Relaxed structures from a DFT study of these cases:
- dichlorodimethylsilane adsorbed on amorphous Al2O3 with 7.2 OH per nm²
- the reaction O-H* + SiMe2Cl2 → O-SiMe2Cl* + HCl (SiMe2Cl2 = dichlorodimethylsilane) on amorphous Al2O3 with 7.2 OH per nm²
- the reaction SiMe2Cl2 → SiMe2Cl* + Cl* (SiMe2Cl2 = dichlorodimethylsilane) on amorphous Al2O3 with 7.2 OH per nm²

They can include metastable forms and reference structures, such as a clean host or a free molecule. Learned potentials proposed many of the starting structures, and made any amorphous part.

A slab (Al36C2ClH19O61Si), relaxed in r2SCAN+rVV10 with the first 52 atoms held:
120
Lattice="10.3634 0 0 -0.0736 10.699 0 0 0 30" pbc="T T F"
H 0.559 4.656 6
H 9.607 0.713 6.198
H 5.632 10.403 6.731
O 0.467 5.129 6.828
O 9.748 10.666 6.761
H 9.216 6.821 7.071
O 5.081 10.394 7.52
H 5.85 3.325 7.611
H 1.074 0.032 7.696
O 8.667 6.339 7.703
O 9.895 2.857 7.856
O 7.309 9.059 7.923
O 7.394 1.112 8.008
O 5.21 2.731 8.013
O 2.407 3.369 8.13
Al 9.449 4.684 8.081
Al 1.776 5.05 8.104
O 2.843 6.349 8.106
Al 8.641 10.293 8.097
O 1.708 0.529 8.281
Al 1.059 2.227 8.485
Al 5.694 1.061 8.626
O 7.882 4.029 8.639
O 9.609 8.793 8.656
Al 8.473 2.212 8.85
Al 5.698 9.097 8.78
Al 8.071 7.672 8.858
O 3.776 9.044 9.201
Al 3.864 3.176 9.336
O 0.419 4.942 9.326
O 9.387 0.712 9.424
Al 3.141 7.388 9.432
O 4.031 1.361 9.509
O 6.329 7.542 9.528
Al 2.936 10.63 9.5
O 5.972 10.427 9.972
Al 6.879 4.149 10.114
O 0.801 2.328 10.245
O 5.134 4.168 10.174
Al 10.305 8.272 10.16
O 1.593 7.613 10.329
O 9.011 7.104 10.36
O 7.605 2.534 10.503
O 2.728 4.054 10.619
Al 0.226 0.58 10.739
O 4.096 6.629 10.674
Al 0.954 4.024 10.782
O 1.936 10.629 10.955
O 7.274 5.504 11.122
Al 5.875 6.843 11.183
O 9.971 9.604 11.252
Al 4.009 4.947 11.604
Al 5.884 10.118 11.64
Al 8.891 5.932 11.7
O 10.054 4.546 11.952
Al 8.011 1.817 12.09
Al 1.99 7.269 12.083
O 9.739 1.324 12.215
O 6.372 8.45 12.196
O 4.386 10.533 12.498
O 6.879 0.555 12.579
O 2.475 5.65 12.566
O 5.235 5.97 12.62
O 0.272 7.426 12.667
Al 2.551 10.398 12.69
O 4.511 3.569 12.77
Al 10.092 9.126 12.896
O 2.73 8.536 13.067
O 7.625 3.122 13.18
O 2.307 1.426 13.328
O 8.612 5.926 13.508
O 0.877 10.224 13.536
Al 0.394 1.203 13.717
Al 3.489 2.591 13.833
Al 6.008 3.337 13.786
Al 9.674 4.362 13.809
Al 7.065 8.511 13.879
Al 5.357 0.241 14.031
O 8.816 8.615 13.955
O 0.302 2.915 14.336
Al 2.267 5.358 14.31
Al 5.129 6.145 14.324
O 5.067 1.911 14.498
O 0.547 5.511 14.532
Al 9.962 7.041 14.457
H 1.242 3.251 14.66
O 2.624 3.743 14.8
O 6.486 7.15 14.808
O 6.621 9.999 14.793
O 9.404 0.92 14.941
O 6.045 4.719 14.919
O 3.492 6.576 14.867
Al 2.84 8.335 14.934
O 3.883 9.98 14.901
Al 7.644 5.631 15.093
O 0.992 8.04 15.196
O 8.655 4.136 15.34
Al 8.042 10.657 15.677
Al 9.178 2.517 15.87
O 8.854 6.743 15.932
H 3.871 10.111 15.862
H 0.82 8.191 16.14
H 8.57 7.586 16.346
O 7.612 1.572 16.374
O 3.053 8.544 16.706
O 8.439 9.404 16.802
H 7.049 1.773 17.121
O 10.159 2.492 17.277
H 2.871 5.514 17.508
H 9.113 9.547 17.471
H 0.226 3.289 17.583
H 4.432 6.057 18.124
Si 2.815 7.9 18.149
C 3.351 6.129 18.272
Cl 0.713 7.871 18.458
H 3.111 5.704 19.249
H 4.588 9.062 19.382
H 3.066 9.967 19.442
C 3.504 8.969 19.492
H 3.297 8.557 20.48

A slab (Al36C2Cl2H20O61Si), relaxed in r2SCAN+rVV10 with the first 52 atoms held:
122
Lattice="10.3634 0 0 -0.0736 10.699 0 0 0 30" pbc="T T F"
H 0.559 4.656 6
H 9.607 0.713 6.198
H 5.632 10.403 6.731
O 0.467 5.129 6.828
O 9.748 10.666 6.761
H 9.216 6.821 7.071
O 5.081 10.394 7.52
H 5.85 3.325 7.611
H 1.074 0.032 7.696
O 8.667 6.339 7.703
O 9.895 2.857 7.856
O 7.309 9.059 7.923
O 7.394 1.112 8.008
O 5.21 2.731 8.013
O 2.407 3.369 8.13
Al 9.449 4.684 8.081
Al 1.776 5.05 8.104
O 2.843 6.349 8.106
Al 8.641 10.293 8.097
O 1.708 0.529 8.281
Al 1.059 2.227 8.485
Al 5.694 1.061 8.626
O 7.882 4.029 8.639
O 9.609 8.793 8.656
Al 8.473 2.212 8.85
Al 5.698 9.097 8.78
Al 8.071 7.672 8.858
O 3.776 9.044 9.201
Al 3.864 3.176 9.336
O 0.419 4.942 9.326
O 9.387 0.712 9.424
Al 3.141 7.388 9.432
O 4.031 1.361 9.509
O 6.329 7.542 9.528
Al 2.936 10.63 9.5
O 5.972 10.427 9.972
Al 6.879 4.149 10.114
O 0.801 2.328 10.245
O 5.134 4.168 10.174
Al 10.305 8.272 10.16
O 1.593 7.613 10.329
O 9.011 7.104 10.36
O 7.605 2.534 10.503
O 2.728 4.054 10.619
Al 0.226 0.58 10.739
O 4.096 6.629 10.674
Al 0.954 4.024 10.781
O 1.936 10.629 10.955
O 7.274 5.504 11.122
Al 5.875 6.843 11.183
O 9.971 9.604 11.252
Al 4.009 4.947 11.604
Al 8.883 5.935 11.694
Al 5.944 10.128 11.656
O 10.06 4.561 11.958
Al 8.045 1.805 12.07
Al 1.971 7.271 12.087
O 9.78 1.364 12.187
O 6.365 8.421 12.184
O 7.1 0.429 12.523
O 4.432 10.522 12.521
O 2.454 5.646 12.558
O 5.231 5.962 12.62
O 0.254 7.462 12.705
Al 2.558 10.382 12.73
O 4.492 3.575 12.782
Al 10.049 9.16 12.907
O 2.745 8.504 13.076
O 2.275 1.458 13.25
O 7.588 3.075 13.182
O 8.615 5.946 13.504
O 0.867 10.228 13.538
Al 0.411 1.221 13.671
Al 3.446 2.598 13.805
Al 5.985 3.304 13.789
Al 9.711 4.396 13.806
Al 7.023 8.511 13.858
O 8.775 8.675 14.013
Al 5.121 0.184 14.162
O 0.287 2.917 14.341
Al 2.261 5.359 14.3
Al 5.117 6.129 14.322
O 5.003 1.897 14.498
O 0.552 5.546 14.545
Al 9.953 7.067 14.479
H 1.278 3.261 14.669
O 9.362 0.903 14.849
O 2.556 3.726 14.782
O 6.48 7.137 14.798
O 6.461 9.978 14.79
O 3.461 10.184 14.805
O 6.037 4.699 14.912
O 3.479 6.546 14.871
Al 2.809 8.333 14.956
Al 7.629 5.612 15.062
O 0.966 8.071 15.248
O 8.669 4.147 15.317
Al 8.006 0.029 15.54
H 2.998 10.687 15.519
Al 9.174 2.506 15.745
O 8.845 6.695 15.938
H 0.791 8.403 16.138
O 7.548 1.657 16.214
H 8.533 7.483 16.412
O 2.134 0.972 16.654
H 1.235 1.412 16.727
O 3.211 8.539 16.663
H 5.009 1.389 17.008
H 6.986 1.823 16.973
O 10.247 2.322 17.106
H 3.263 7.733 17.178
Cl 8.47 9.51 17.236
H 4.764 10.356 17.424
H 0.238 3.078 17.578
C 4.697 0.681 17.781
Si 2.906 1 18.112
H 5.302 0.833 18.677
Cl 2.764 2.958 18.831
H 2.095 9.564 18.992
C 2.02 10.595 19.344
H 1.038 0.155 19.443
H 2.487 10.669 20.327
